Relaxed surfaces of CaFeAsO5 (C2/c)

Miller indices refer to the conventional cell with roughly a = 6.7 Å, b = 8.9 Å, c = 7.2 Å, beta = 114.5°. A slab's termination, or an adsorbate's site, needn't be the most stable one. Unless it was free, the lattice is the bulk crystal's, which may come from another functional.

A (100) slab (8 As, 8 Ca, 8 Fe and 40 O atoms), relaxed in r2SCAN+U:
64
Lattice="6.9579 0 0 0 8.9706 0 0 0 26.5548" pbc="T T F"
O 6.574 3.878 7.583
O 3.095 5.093 7.583
O 1.83 2.048 8.101
O 5.309 6.923 8.102
O 4.048 0.575 8.24
O 0.569 8.396 8.241
Ca 4.087 2.947 8.474
Ca 0.608 6.024 8.475
As 0.466 2.911 8.643
As 3.945 6.06 8.643
Fe 2.253 0.148 8.68
Fe 5.732 8.823 8.68
O 6.282 1.836 9.337
O 2.803 7.135 9.337
O 1.145 4.003 9.762
O 4.624 4.968 9.762
O 1.95 0.491 10.619
O 5.429 8.48 10.619
O 3.842 2.536 10.917
O 0.363 6.435 10.917
As 2.679 1.589 11.697
Fe 0.867 4.49 11.683
Fe 4.346 4.481 11.683
As 6.157 7.382 11.698
Ca 6.097 1.599 11.767
O 6.088 3.835 11.818
O 2.61 5.136 11.817
Ca 2.618 7.372 11.767
O 1.425 2.508 12.365
O 4.904 6.463 12.365
O 3.515 0.613 12.793
O 0.036 8.357 12.793
O 4.007 3.872 13.762
O 0.528 5.099 13.762
O 6.097 1.978 14.19
O 2.618 6.993 14.19
O 1.433 0.651 14.737
O 4.912 8.321 14.737
Ca 1.424 2.887 14.788
Ca 4.903 6.084 14.788
Fe 3.175 0.005 14.872
As 4.843 2.897 14.857
As 1.364 6.074 14.857
Fe 6.654 8.966 14.872
O 3.679 1.95 15.638
O 0.2 7.021 15.638
O 5.571 3.995 15.936
O 2.092 4.976 15.936
O 6.376 0.482 16.793
O 2.897 8.489 16.793
O 1.239 2.65 17.218
O 4.718 6.321 17.218
As 0.098 1.575 17.911
Fe 5.268 4.338 17.875
Fe 1.789 4.633 17.875
As 3.577 7.396 17.912
Ca 3.435 1.538 18.08
Ca 6.913 7.433 18.081
O 3.473 3.911 18.314
O 6.952 5.06 18.314
O 5.691 2.437 18.453
O 2.212 6.534 18.453
O 0.947 0.608 18.971
O 4.427 8.363 18.971
